Relaxed structures from a DFT study of these cases:
- atomic H on the Si-terminated tetragonal MoSi2(112) surface; 1.2 H atoms/nm²
- subsurface interstitial H under the Si-terminated tetragonal MoSi2(112) surface; 1.2 H atoms/nm²
- inward diffusion of H at the Si-terminated tetragonal MoSi2(112) surface; 1.2 H atoms/nm²
- outward diffusion of H at the Si-terminated tetragonal MoSi2(112) surface; 1.2 H atoms/nm²
- the transition state for diffusion of H into the Si-terminated tetragonal MoSi2(112) surface; 1.2 H atoms/nm²

They can include metastable forms, forms that only their symmetry keeps from distorting, and reference structures, such as a clean host or a free molecule. Many lattices were held, and may come from another functional. Learned potentials proposed many of the starting structures, and made any amorphous part.

A slab (1 H, 20 Mo and 48 Si atoms), relaxed in rev-vdW-DF2 with the first 20 atoms held:
69
Lattice="9.0932 0 0 -4.5466 9.0856 0 0 0 24" pbc="T T F"
Si 2.273 3.452 5.5
Si 6.82 3.452 5.5
Si -2.273 7.995 5.5
Si 2.273 7.995 5.5
Si 0 2.289 6.172
Si 4.546 2.289 6.172
Si 0 6.832 6.172
Si 4.546 6.832 6.172
Mo 2.273 1.168 6.82
Mo 6.82 1.168 6.82
Mo -2.273 5.711 6.82
Mo 2.273 5.711 6.82
Si 0 0.047 7.468
Si 4.546 0.047 7.468
Si 0 4.59 7.468
Si 4.546 4.59 7.468
Si 2.273 3.426 8.141
Si 6.82 3.426 8.141
Si -2.273 7.969 8.141
Si 2.273 7.969 8.141
Mo 0 2.293 8.791
Mo 4.547 2.294 8.791
Mo 0 6.836 8.79
Mo 4.547 6.837 8.791
Si 2.273 1.163 9.403
Si 6.82 1.163 9.404
Si -2.273 5.706 9.405
Si 2.273 5.705 9.403
Si -0.001 0.008 10.099
Si 4.548 0.008 10.1
Si 0.001 4.549 10.099
Si 4.545 4.55 10.099
Mo 2.272 3.424 10.743
Mo 6.818 3.425 10.743
Mo -2.273 7.966 10.745
Mo 2.271 7.964 10.738
Si 0.003 2.304 11.432
Si 4.545 2.305 11.433
Si -0.001 6.845 11.432
Si 4.549 6.847 11.434
Si 2.273 1.144 12.082
Si 6.82 1.142 12.08
Si -2.275 5.683 12.087
Si 2.275 5.683 12.071
Mo 4.551 0.014 12.712
Mo 9.085 0.014 12.708
Mo -0.002 4.555 12.72
Mo 4.543 4.556 12.721
Si 2.267 3.404 13.317
Si 6.83 3.399 13.291
Si -2.272 7.944 13.302
Si 2.281 7.948 13.295
Si 0.006 2.289 14.235
Si 4.515 2.288 14.213
Si -0.015 6.833 14.195
Si 4.537 6.834 14.205
Mo 2.266 1.119 14.614
Mo 6.817 1.115 14.646
Mo 2.27 5.669 14.621
Mo -2.273 5.653 14.652
Si 4.497 0.031 15.318
Si 9.056 0.021 15.314
Si -0.004 4.566 15.318
Si 4.468 4.562 15.324
Si 6.618 3.337 15.742
Si -2.418 7.897 15.765
Si 2.093 7.867 15.762
Si 2.1 3.336 15.932
H 2.148 3.374 17.442

A slab (1 H, 20 Mo and 48 Si atoms), relaxed in rev-vdW-DF2 with the first 20 atoms held:
69
Lattice="9.0932 0 0 -4.5466 9.0856 0 0 0 24" pbc="T T F"
Si 2.273 3.452 5.5
Si 6.82 3.452 5.5
Si -2.273 7.995 5.5
Si 2.273 7.995 5.5
Si 0 2.289 6.172
Si 4.546 2.289 6.172
Si 0 6.832 6.172
Si 4.546 6.832 6.172
Mo 2.273 1.168 6.82
Mo 6.82 1.168 6.82
Mo -2.273 5.711 6.82
Mo 2.273 5.711 6.82
Si 0 0.047 7.468
Si 4.546 0.047 7.468
Si 0 4.59 7.468
Si 4.546 4.59 7.468
Si 2.273 3.426 8.141
Si 6.82 3.426 8.141
Si -2.273 7.969 8.141
Si 2.273 7.969 8.141
Mo 0.001 2.294 8.79
Mo 4.546 2.293 8.79
Mo 0.001 6.836 8.791
Mo 4.548 6.836 8.791
Si 2.273 1.163 9.405
Si 6.82 1.162 9.403
Si -2.273 5.706 9.404
Si 2.273 5.706 9.403
Si -0.001 0.006 10.098
Si 4.548 0.007 10.099
Si 0 4.552 10.1
Si 4.549 4.551 10.099
Mo 2.274 3.423 10.745
Mo 6.821 3.421 10.738
Mo -2.272 7.967 10.743
Mo 2.273 7.966 10.743
Si 0.003 2.303 11.434
Si 4.545 2.304 11.433
Si 0.001 6.848 11.434
Si 4.543 6.846 11.432
Si 2.273 1.14 12.086
Si 6.819 1.14 12.071
Si -2.273 5.685 12.08
Si 2.274 5.686 12.082
Mo 0 0.011 12.719
Mo 4.549 0.014 12.721
Mo -0.007 4.558 12.71
Mo 4.552 4.555 12.709
Si 2.28 3.4 13.302
Si 6.827 3.405 13.294
Si -2.286 7.941 13.291
Si 2.272 7.947 13.316
Si -0.005 2.294 14.204
Si 4.537 2.289 14.199
Si 0.028 6.831 14.222
Si 4.537 6.832 14.229
Mo 6.824 1.126 14.621
Mo -2.276 5.657 14.645
Mo 2.273 5.662 14.615
Mo 2.274 1.11 14.652
Si -0.001 0.019 15.316
Si 4.618 0.016 15.324
Si -0.027 4.57 15.317
Si 4.511 4.563 15.313
Si -2.101 7.882 15.743
Si 6.68 3.325 15.764
Si 2.141 3.357 15.766
Si 2.434 7.88 15.933
H 2.39 7.914 17.442

A slab (1 H, 20 Mo and 48 Si atoms), relaxed in rev-vdW-DF2 with the first 20 atoms held:
69
Lattice="9.0932 0 0 -4.5466 9.0856 0 0 0 24" pbc="T T F"
Si 2.273 3.452 5.5
Si 6.82 3.452 5.5
Si -2.273 7.995 5.5
Si 2.273 7.995 5.5
Si 0 2.289 6.172
Si 4.546 2.289 6.172
Si 0 6.832 6.172
Si 4.546 6.832 6.172
Mo 2.273 1.168 6.82
Mo 6.82 1.168 6.82
Mo -2.273 5.711 6.82
Mo 2.273 5.711 6.82
Si 0 0.047 7.468
Si 4.546 0.047 7.468
Si 0 4.59 7.468
Si 4.546 4.59 7.468
Si 2.273 3.426 8.141
Si 6.82 3.426 8.141
Si -2.273 7.969 8.141
Si 2.273 7.969 8.141
Mo 0 2.295 8.8
Mo 4.547 2.291 8.787
Mo 0 6.836 8.794
Mo 4.547 6.837 8.794
Si 2.268 1.161 9.408
Si 6.826 1.161 9.408
Si -2.272 5.71 9.405
Si 2.272 5.709 9.405
Si 0.001 0.009 10.102
Si 0 4.552 10.097
Si 4.547 4.554 10.09
Si 0 9.073 10.088
Mo 2.278 3.427 10.753
Mo 6.814 3.427 10.752
Mo -2.277 7.971 10.753
Mo 2.275 7.971 10.752
Si 4.545 2.258 11.337
Si 0.001 2.294 11.431
Si 0.001 6.852 11.444
Si 4.547 6.855 11.426
Si 6.796 1.149 12.109
Si 2.297 1.15 12.112
Si -2.278 5.685 12.079
Si 2.279 5.686 12.079
Mo -0.001 0.018 12.726
Mo 0 4.551 12.711
Mo 4.547 4.56 12.697
Mo -0.002 9.069 12.721
H 4.574 2.814 13.065
Si 2.25 3.41 13.329
Si 6.85 3.409 13.326
Si -2.271 7.949 13.324
Si 2.272 7.949 13.325
Si -0.005 2.292 14.214
Si -0.007 6.802 14.167
Si 4.536 6.849 14.189
Mo -2.283 5.637 14.647
Mo 2.281 5.64 14.648
Mo 2.278 1.109 14.672
Mo 6.813 1.112 14.668
Si 4.538 2.255 14.721
Si 9.061 0.01 15.337
Si -0.018 4.57 15.31
Si 4.535 4.6 15.328
Si -0.034 8.986 15.333
Si 2.097 3.329 15.846
Si 6.846 3.336 15.847
Si -2.449 7.851 15.828
Si 2.188 7.855 15.835

A slab (1 H, 20 Mo and 48 Si atoms), relaxed in rev-vdW-DF2 with the first 20 atoms held:
69
Lattice="9.0932 0 0 -4.5466 9.0856 0 0 0 24" pbc="T T F"
Si 2.273 3.452 5.5
Si 6.82 3.452 5.5
Si -2.273 7.995 5.5
Si 2.273 7.995 5.5
Si 0 2.289 6.172
Si 4.546 2.289 6.172
Si 0 6.832 6.172
Si 4.546 6.832 6.172
Mo 2.273 1.168 6.82
Mo 6.82 1.168 6.82
Mo -2.273 5.711 6.82
Mo 2.273 5.711 6.82
Si 0 0.047 7.468
Si 4.546 0.047 7.468
Si 0 4.59 7.468
Si 4.546 4.59 7.468
Si 2.273 3.426 8.141
Si 6.82 3.426 8.141
Si -2.273 7.969 8.141
Si 2.273 7.969 8.141
Mo 0.001 2.291 8.799
Mo 4.547 2.292 8.803
Mo 0 6.839 8.798
Mo 4.546 6.839 8.801
Si 2.273 1.162 9.405
Si 6.821 1.162 9.403
Si -2.274 5.705 9.4
Si 2.274 5.705 9.401
Si 0 0.005 10.098
Si 4.547 0.008 10.094
Si 0 4.548 10.093
Si 4.546 4.552 10.095
Mo 6.817 3.422 10.747
Mo 2.274 3.422 10.75
Mo -2.264 7.971 10.758
Mo 2.262 7.97 10.76
Si 0.002 2.289 11.42
Si 4.547 2.304 11.427
Si 0.002 6.842 11.418
Si 4.549 6.847 11.43
Si 2.273 1.147 12.09
Si 6.82 1.148 12.081
Si -2.279 5.68 12.072
Si 2.279 5.681 12.075
Mo -0.001 0.011 12.721
Mo 0.003 4.545 12.701
Mo 4.546 4.567 12.713
Mo 4.543 0.017 12.785
Si 2.273 3.406 13.326
Si 6.82 3.408 13.318
Si -2.295 7.954 13.312
Si 2.302 7.954 13.318
Si -0.016 6.647 14.105
Si 0.003 2.298 14.197
Si 4.541 2.327 14.171
Si 4.526 6.833 14.201
H -0.121 8.315 14.427
Mo 6.827 1.148 14.632
Mo -2.269 5.651 14.636
Mo 2.265 5.658 14.641
Mo 2.266 1.135 14.653
Si 9.029 0.054 15.333
Si -0.03 4.499 15.337
Si 4.52 4.549 15.319
Si 4.554 0.351 15.667
Si 2.177 3.355 15.843
Si 6.705 3.351 15.83
Si -2.563 7.858 15.783
Si 2.025 7.891 15.791

A slab (1 H, 20 Mo and 48 Si atoms), relaxed in rev-vdW-DF2 with the first 20 atoms held:
69
Lattice="9.0932 0 0 -4.5466 9.0856 0 0 0 24" pbc="T T F"
Si 2.273 3.452 5.5
Si 6.82 3.452 5.5
Si -2.273 7.995 5.5
Si 2.273 7.995 5.5
Si 0 2.289 6.172
Si 4.546 2.289 6.172
Si 0 6.832 6.172
Si 4.546 6.832 6.172
Mo 2.273 1.168 6.82
Mo 6.82 1.168 6.82
Mo -2.273 5.711 6.82
Mo 2.273 5.711 6.82
Si 0 0.047 7.468
Si 4.546 0.047 7.468
Si 0 4.59 7.468
Si 4.546 4.59 7.468
Si 2.273 3.426 8.141
Si 6.82 3.426 8.141
Si -2.273 7.969 8.141
Si 2.273 7.969 8.141
Mo 0.001 2.294 8.795
Mo 4.547 2.294 8.795
Mo 0 6.838 8.796
Mo 4.547 6.837 8.796
Si 2.274 1.165 9.402
Si 6.82 1.162 9.401
Si -2.273 5.705 9.399
Si 2.273 5.707 9.404
Si -0.001 0.01 10.096
Si 4.547 0.008 10.095
Si 4.546 4.549 10.095
Si 0.004 4.552 10.096
Mo 6.82 3.423 10.746
Mo -2.272 7.969 10.749
Mo 2.273 3.425 10.751
Mo 2.271 7.97 10.753
Si -0.001 2.308 11.433
Si 4.549 2.306 11.434
Si 0.002 6.847 11.44
Si 4.539 6.84 11.423
Si 2.263 1.15 12.069
Si 6.82 1.145 12.08
Si -2.261 5.656 12.058
Si 2.273 5.684 12.083
Mo 0.002 0.013 12.716
Mo 4.552 0.015 12.717
Mo 0.002 4.559 12.715
Mo 4.548 4.556 12.714
Si 2.281 3.407 13.323
Si 6.818 3.407 13.322
Si -2.391 7.849 13.269
Si 2.267 7.946 13.326
H -1.182 8.844 14.09
Si -0.004 2.304 14.198
Si 4.549 2.309 14.225
Si 4.517 6.831 14.22
Si 0.012 6.827 14.252
Mo 6.825 1.118 14.637
Mo 2.284 5.648 14.644
Mo -2.276 5.667 14.636
Mo 2.269 1.117 14.656
Si 9.049 0.039 15.318
Si -0.029 4.545 15.317
Si 4.531 4.54 15.321
Si 4.605 0.05 15.452
Si 2.153 3.344 15.832
Si 6.722 3.337 15.828
Si 2.218 7.86 15.842
Si -2.557 7.844 15.87

A slab (1 H, 20 Mo and 48 Si atoms), relaxed in rev-vdW-DF2 with the first 20 atoms held:
69
Lattice="9.0932 0 0 -4.5466 9.0856 0 0 0 24" pbc="T T F"
Si 2.273 3.452 5.5
Si 6.82 3.452 5.5
Si -2.273 7.995 5.5
Si 2.273 7.995 5.5
Si 0 2.289 6.172
Si 4.546 2.289 6.172
Si 0 6.832 6.172
Si 4.546 6.832 6.172
Mo 2.273 1.168 6.82
Mo 6.82 1.168 6.82
Mo -2.273 5.711 6.82
Mo 2.273 5.711 6.82
Si 0 0.047 7.468
Si 4.546 0.047 7.468
Si 0 4.59 7.468
Si 4.546 4.59 7.468
Si 2.273 3.426 8.141
Si 6.82 3.426 8.141
Si -2.273 7.969 8.141
Si 2.273 7.969 8.141
Mo 0.001 2.294 8.795
Mo 4.547 2.294 8.797
Mo 0.001 6.838 8.795
Mo 4.547 6.837 8.796
Si 2.274 1.162 9.402
Si 6.82 1.165 9.406
Si -2.273 5.706 9.405
Si 2.268 5.705 9.383
Si -0.005 0.01 10.095
Si 4.55 0.015 10.106
Si -0.001 4.55 10.092
Si 4.554 4.548 10.092
Mo 2.276 3.428 10.75
Mo -2.275 7.972 10.75
Mo 6.819 3.428 10.752
Mo 2.271 7.96 10.757
Si 0.005 2.299 11.429
Si 4.549 2.301 11.438
Si -0.021 6.855 11.412
Si 4.575 6.861 11.433
Si 2.362 5.676 11.994
Si 2.274 1.14 12.084
Si 6.819 1.145 12.085
Si -2.267 5.69 12.092
Mo 0.001 0.019 12.713
Mo 4.544 0.017 12.729
Mo -0.01 4.534 12.707
Mo 4.546 4.563 12.719
Si 2.275 3.392 13.323
Si 6.822 3.408 13.327
H 1.031 5.948 13.272
Si -2.257 7.95 13.325
Si 2.277 7.978 13.331
Si -0.009 2.29 14.203
Si 4.535 2.304 14.192
Si 4.539 6.844 14.206
Si -0.062 6.956 14.471
Mo -2.274 5.665 14.649
Mo 2.252 5.668 14.641
Mo 2.267 1.115 14.653
Mo 6.815 1.12 14.653
Si 9.065 0.03 15.309
Si -0.046 4.526 15.323
Si 4.519 4.551 15.319
Si 4.531 0.089 15.373
Si 2.166 3.347 15.83
Si 6.701 3.342 15.838
Si -2.456 7.88 15.847
Si 2.259 7.889 15.847

A slab (1 H, 20 Mo and 48 Si atoms), relaxed in rev-vdW-DF2 with the first 20 atoms held:
69
Lattice="9.0932 0 0 -4.5466 9.0856 0 0 0 24" pbc="T T F"
Si 2.273 3.452 5.5
Si 6.82 3.452 5.5
Si -2.273 7.995 5.5
Si 2.273 7.995 5.5
Si 0 2.289 6.172
Si 4.546 2.289 6.172
Si 0 6.832 6.172
Si 4.546 6.832 6.172
Mo 2.273 1.168 6.82
Mo 6.82 1.168 6.82
Mo -2.273 5.711 6.82
Mo 2.273 5.711 6.82
Si 0 0.047 7.468
Si 4.546 0.047 7.468
Si 0 4.59 7.468
Si 4.546 4.59 7.468
Si 2.273 3.426 8.141
Si 6.82 3.426 8.141
Si -2.273 7.969 8.141
Si 2.273 7.969 8.141
Mo 0.001 2.292 8.794
Mo 4.547 2.294 8.795
Mo 0.001 6.835 8.798
Mo 4.546 6.837 8.8
Si 2.272 1.165 9.403
Si 6.821 1.167 9.405
Si -2.281 5.701 9.401
Si 2.277 5.704 9.405
Si -0.002 0.011 10.098
Si 4.542 0.019 10.087
Si 0.006 4.528 10.084
Si 4.547 4.55 10.1
Mo 2.274 3.426 10.75
Mo 2.275 7.971 10.75
Mo 6.82 3.425 10.752
Mo -2.274 7.969 10.75
Si 0.004 2.308 11.443
Si 4.551 2.309 11.438
Si -0.092 6.77 11.363
Si 4.55 6.845 11.439
Si 2.28 1.145 12.081
Si 6.831 1.155 12.087
Si -2.295 5.676 12.101
Si 2.289 5.669 12.085
H 1.158 7.775 12.266
Mo 0.006 0.015 12.713
Mo 4.541 0.025 12.714
Mo -0.001 4.565 12.713
Mo 4.549 4.556 12.722
Si 2.274 3.408 13.325
Si 6.828 3.403 13.328
Si -2.263 7.946 13.324
Si 2.434 7.948 13.476
Si -0.006 2.291 14.213
Si 4.539 2.297 14.211
Si -0.013 6.833 14.269
Si 4.572 6.822 14.256
Mo 2.28 1.108 14.644
Mo 6.821 1.11 14.65
Mo 2.278 5.664 14.648
Mo -2.265 5.65 14.655
Si 4.512 0.022 15.311
Si 9.057 0.02 15.333
Si -0.028 4.539 15.318
Si 4.51 4.542 15.327
Si 2.122 3.328 15.824
Si 6.667 3.329 15.832
Si -2.455 7.875 15.827
Si 2.023 7.861 15.942

A slab (1 H, 20 Mo and 48 Si atoms), relaxed in rev-vdW-DF2 with the first 20 atoms held:
69
Lattice="9.0932 0 0 -4.5466 9.0856 0 0 0 24" pbc="T T F"
Si 2.273 3.452 5.5
Si 6.82 3.452 5.5
Si -2.273 7.995 5.5
Si 2.273 7.995 5.5
Si 0 2.289 6.172
Si 4.546 2.289 6.172
Si 0 6.832 6.172
Si 4.546 6.832 6.172
Mo 2.273 1.168 6.82
Mo 6.82 1.168 6.82
Mo -2.273 5.711 6.82
Mo 2.273 5.711 6.82
Si 0 0.047 7.468
Si 4.546 0.047 7.468
Si 0 4.59 7.468
Si 4.546 4.59 7.468
Si 2.273 3.426 8.141
Si 6.82 3.426 8.141
Si -2.273 7.969 8.141
Si 2.273 7.969 8.141
Mo 0 2.296 8.8
Mo 4.546 2.286 8.807
Mo 0.001 6.835 8.804
Mo 4.548 6.838 8.803
Si 2.248 1.179 9.407
Si 6.837 1.17 9.386
Si -2.275 5.705 9.409
Si 2.276 5.703 9.407
Si -0.1 9.076 10.008
Si 0.001 0.007 10.103
Si -0.002 4.552 10.104
Si 4.552 4.553 10.103
Mo 2.275 3.429 10.754
Mo 6.823 3.419 10.762
Mo -2.275 7.969 10.758
Mo 2.277 7.961 10.753
H 5.713 0.24 11.311
Si 0.033 2.316 11.435
Si 4.547 6.845 11.449
Si 4.533 2.329 11.456
Si -0.005 6.831 11.451
Si 2.277 1.143 12.094
Si -2.273 5.686 12.092
Si 2.273 5.683 12.095
Si 6.933 1.234 12.166
Mo 0.003 0.013 12.72
Mo 4.545 0.014 12.729
Mo 0.001 4.561 12.723
Mo 4.548 4.564 12.725
Si 2.275 3.408 13.33
Si -2.266 7.946 13.333
Si 6.812 3.442 13.355
Si 2.291 7.937 13.351
Si -0.003 2.305 14.246
Si 4.538 2.305 14.24
Si -0.008 6.839 14.234
Si 4.54 6.839 14.233
Mo 2.278 1.114 14.649
Mo 6.821 1.115 14.658
Mo -2.27 5.661 14.658
Mo 2.276 5.655 14.655
Si 4.513 0.017 15.331
Si 9.057 0.013 15.324
Si -0.027 4.556 15.328
Si 4.518 4.555 15.328
Si 2.14 3.333 15.833
Si -2.44 7.882 15.834
Si 2.1 7.871 15.848
Si 6.684 3.338 15.852

A slab (1 H, 20 Mo and 48 Si atoms), relaxed in rev-vdW-DF2 with the first 20 atoms held:
69
Lattice="9.0932 0 0 -4.5466 9.0856 0 0 0 24" pbc="T T F"
Si 2.273 3.452 5.5
Si 6.82 3.452 5.5
Si -2.273 7.995 5.5
Si 2.273 7.995 5.5
Si 0 2.289 6.172
Si 4.546 2.289 6.172
Si 0 6.832 6.172
Si 4.546 6.832 6.172
Mo 2.273 1.168 6.82
Mo 6.82 1.168 6.82
Mo -2.273 5.711 6.82
Mo 2.273 5.711 6.82
Si 0 0.047 7.468
Si 4.546 0.047 7.468
Si 0 4.59 7.468
Si 4.546 4.59 7.468
Si 2.273 3.426 8.141
Si 6.82 3.426 8.141
Si -2.273 7.969 8.141
Si 2.273 7.969 8.141
Mo 0.001 2.286 8.808
Mo 4.546 2.296 8.801
Mo -0.001 6.838 8.804
Mo 4.546 6.835 8.805
Si 2.3 1.179 9.407
Si 6.803 1.169 9.387
Si -2.272 5.705 9.409
Si 2.271 5.703 9.407
Si -4.447 9.076 10.008
Si 4.546 0.007 10.104
Si -0.006 4.552 10.105
Si 4.548 4.552 10.105
Mo 2.269 3.429 10.754
Mo 6.814 3.419 10.763
Mo -2.275 7.969 10.758
Mo 2.266 7.96 10.753
H 7.925 0.243 11.307
Si 4.514 2.315 11.434
Si 0 6.844 11.448
Si 4.554 6.83 11.45
Si 0.014 2.329 11.455
Si 2.268 1.142 12.094
Si -2.275 5.685 12.092
Si 2.271 5.683 12.095
Si 6.706 1.234 12.166
Mo -0.003 0.014 12.729
Mo 4.54 0.012 12.72
Mo -0.005 4.563 12.724
Mo 4.543 4.561 12.722
Si 2.271 3.407 13.33
Si -2.278 7.944 13.334
Si 6.827 3.44 13.357
Si 2.257 7.935 13.352
Si -0.014 2.301 14.24
Si 4.527 2.303 14.246
Si -0.017 6.838 14.234
Si 4.529 6.838 14.236
Mo 2.264 1.113 14.647
Mo 6.812 1.114 14.659
Mo -2.28 5.66 14.656
Mo 2.267 5.655 14.653
Si 4.504 0.011 15.327
Si 9.049 0.013 15.334
Si -0.039 4.556 15.331
Si 4.505 4.556 15.33
Si 2.113 3.33 15.828
Si -2.448 7.881 15.835
Si 2.103 7.871 15.848
Si 6.657 3.337 15.851

A slab (1 H, 20 Mo and 48 Si atoms), relaxed in rev-vdW-DF2 with the first 20 atoms held:
69
Lattice="9.0932 0 0 -4.5466 9.0856 0 0 0 24" pbc="T T F"
Si 2.273 3.452 5.5
Si 6.82 3.452 5.5
Si -2.273 7.995 5.5
Si 2.273 7.995 5.5
Si 0 2.289 6.172
Si 4.546 2.289 6.172
Si 0 6.832 6.172
Si 4.546 6.832 6.172
Mo 2.273 1.168 6.82
Mo 6.82 1.168 6.82
Mo -2.273 5.711 6.82
Mo 2.273 5.711 6.82
Si 0 0.047 7.468
Si 4.546 0.047 7.468
Si 0 4.59 7.468
Si 4.546 4.59 7.468
Si 2.273 3.426 8.141
Si 6.82 3.426 8.141
Si -2.273 7.969 8.141
Si 2.273 7.969 8.141
Mo -0.004 2.296 8.803
Mo 4.545 2.296 8.8
Mo -0.002 6.84 8.806
Mo 4.537 6.839 8.798
Si -2.184 5.635 9.349
Si 2.269 1.169 9.407
Si 6.814 1.168 9.408
Si 2.27 5.708 9.41
Si -0.016 0.031 10.108
Si 4.542 0.016 10.104
Si 0.021 4.547 10.118
Si 4.522 4.532 10.102
H 5.664 6.629 10.255
Mo 2.266 3.426 10.757
Mo 6.815 3.439 10.751
Mo -2.276 7.981 10.762
Mo 2.267 7.97 10.755
Si -0.009 2.309 11.449
Si 4.544 2.308 11.448
Si -0.005 6.852 11.449
Si 4.439 6.869 11.593
Si 6.811 1.146 12.092
Si 2.265 1.15 12.095
Si -2.261 5.683 12.126
Si 2.238 5.673 12.098
Mo -0.008 0.024 12.723
Mo 4.537 0.018 12.718
Mo -0.009 4.559 12.727
Mo 4.538 4.567 12.721
Si 2.274 3.405 13.334
Si 6.812 3.404 13.333
Si -2.282 7.954 13.339
Si 2.257 7.954 13.338
Si -0.019 2.306 14.238
Si 4.528 2.295 14.229
Si -0.019 6.842 14.237
Si 4.53 6.848 14.295
Mo 2.264 1.115 14.651
Mo 6.812 1.115 14.65
Mo -2.283 5.657 14.662
Mo 2.264 5.658 14.654
Si 4.506 0.017 15.325
Si 9.053 0.023 15.331
Si 4.499 4.547 15.327
Si -0.045 4.559 15.335
Si 2.095 3.334 15.831
Si 6.644 3.332 15.832
Si -2.413 7.883 15.84
Si 2.107 7.879 15.836

A slab (1 H, 20 Mo and 48 Si atoms), relaxed in rev-vdW-DF2 with the first 20 atoms held:
69
Lattice="9.0932 0 0 -4.5466 9.0856 0 0 0 24" pbc="T T F"
Si 2.273 3.452 5.5
Si 6.82 3.452 5.5
Si -2.273 7.995 5.5
Si 2.273 7.995 5.5
Si 0 2.289 6.172
Si 4.546 2.289 6.172
Si 0 6.832 6.172
Si 4.546 6.832 6.172
Mo 2.273 1.168 6.82
Mo 6.82 1.168 6.82
Mo -2.273 5.711 6.82
Mo 2.273 5.711 6.82
Si 0 0.047 7.468
Si 4.546 0.047 7.468
Si 0 4.59 7.468
Si 4.546 4.59 7.468
Si 2.273 3.426 8.141
Si 6.82 3.426 8.141
Si -2.273 7.969 8.141
Si 2.273 7.969 8.141
Mo -0.001 2.294 8.794
Mo 4.547 2.294 8.795
Mo 0.001 6.837 8.796
Mo 4.547 6.837 8.796
Si 2.273 1.162 9.402
Si 6.819 1.165 9.402
Si -2.272 5.707 9.404
Si 2.273 5.705 9.399
Si 0.002 0.01 10.095
Si 4.547 0.009 10.094
Si 4.548 4.548 10.095
Si -0.003 4.552 10.095
Mo 2.272 3.423 10.746
Mo 2.272 7.969 10.747
Mo 6.82 3.425 10.751
Mo -2.272 7.97 10.753
Si 0.002 2.309 11.433
Si 4.546 2.305 11.434
Si -0.003 6.848 11.441
Si 4.554 6.839 11.422
Si 2.274 1.145 12.08
Si 6.831 1.15 12.068
Si -2.272 5.684 12.083
Si 2.261 5.656 12.058
Mo -0.002 0.015 12.716
Mo 4.543 0.016 12.715
Mo -0.004 4.559 12.716
Mo 4.544 4.556 12.714
Si 2.281 3.408 13.321
Si 6.815 3.408 13.322
Si 2.387 7.848 13.267
Si -2.269 7.945 13.328
H 1.19 8.849 14.086
Si -0.007 2.304 14.192
Si 4.532 2.309 14.228
Si 4.573 6.832 14.216
Si -0.014 6.832 14.261
Mo 2.269 1.117 14.638
Mo -2.286 5.649 14.643
Mo 2.274 5.67 14.636
Mo 6.826 1.119 14.656
Si 0.039 0.039 15.316
Si -0.028 4.548 15.317
Si 4.513 4.542 15.322
Si 4.483 0.038 15.451
Si 2.136 3.337 15.823
Si 6.706 3.345 15.833
Si -2.257 7.862 15.85
Si 2.541 7.846 15.876

A slab (1 H, 20 Mo and 48 Si atoms), relaxed in rev-vdW-DF2 with the first 20 atoms held:
69
Lattice="9.0932 0 0 -4.5466 9.0856 0 0 0 24" pbc="T T F"
Si 2.273 3.452 5.5
Si 6.82 3.452 5.5
Si -2.273 7.995 5.5
Si 2.273 7.995 5.5
Si 0 2.289 6.172
Si 4.546 2.289 6.172
Si 0 6.832 6.172
Si 4.546 6.832 6.172
Mo 2.273 1.168 6.82
Mo 6.82 1.168 6.82
Mo -2.273 5.711 6.82
Mo 2.273 5.711 6.82
Si 0 0.047 7.468
Si 4.546 0.047 7.468
Si 0 4.59 7.468
Si 4.546 4.59 7.468
Si 2.273 3.426 8.141
Si 6.82 3.426 8.141
Si -2.273 7.969 8.141
Si 2.273 7.969 8.141
Mo 0 2.294 8.797
Mo 4.547 2.294 8.797
Mo 0 6.836 8.795
Mo 4.547 6.837 8.796
Si 2.273 1.164 9.404
Si 6.82 1.165 9.402
Si -2.274 5.706 9.402
Si 2.275 5.705 9.401
Si 0 0.01 10.094
Si 4.548 0.011 10.095
Si 0 4.547 10.096
Si 4.546 4.549 10.097
Mo 2.274 7.969 10.748
Mo 2.271 3.426 10.754
Mo 6.819 3.427 10.751
Mo -2.275 7.968 10.751
Si 0.002 2.303 11.429
Si 4.547 2.302 11.43
Si -0.001 6.844 11.401
Si 4.553 6.845 11.426
Si 2.276 1.141 12.082
Si 6.815 1.145 12.075
Si -2.274 5.686 12.082
Si 2.278 5.683 12.076
Mo 0.003 0.012 12.713
Mo -0.004 4.573 12.725
Mo 4.545 4.561 12.722
Mo -0.001 9.084 12.715
Si 2.266 3.398 13.328
Si 6.822 3.404 13.318
Si -2.277 7.955 13.322
Si 2.308 7.961 13.309
Si 0.053 6.842 14.085
Si -0.009 2.291 14.203
Si 4.532 2.298 14.195
Si 4.513 6.826 14.17
Mo 2.269 1.094 14.648
Mo 6.807 1.115 14.63
Mo 2.273 5.643 14.644
Mo -2.239 5.665 14.673
Si 4.49 0.066 15.326
Si 8.981 0.071 15.316
Si -0.002 4.476 15.315
Si 4.518 4.549 15.323
H -1.022 6.702 15.52
Si 2.203 3.304 15.842
Si 6.652 3.316 15.827
Si 1.935 7.848 15.792
Si -2.767 7.848 15.852
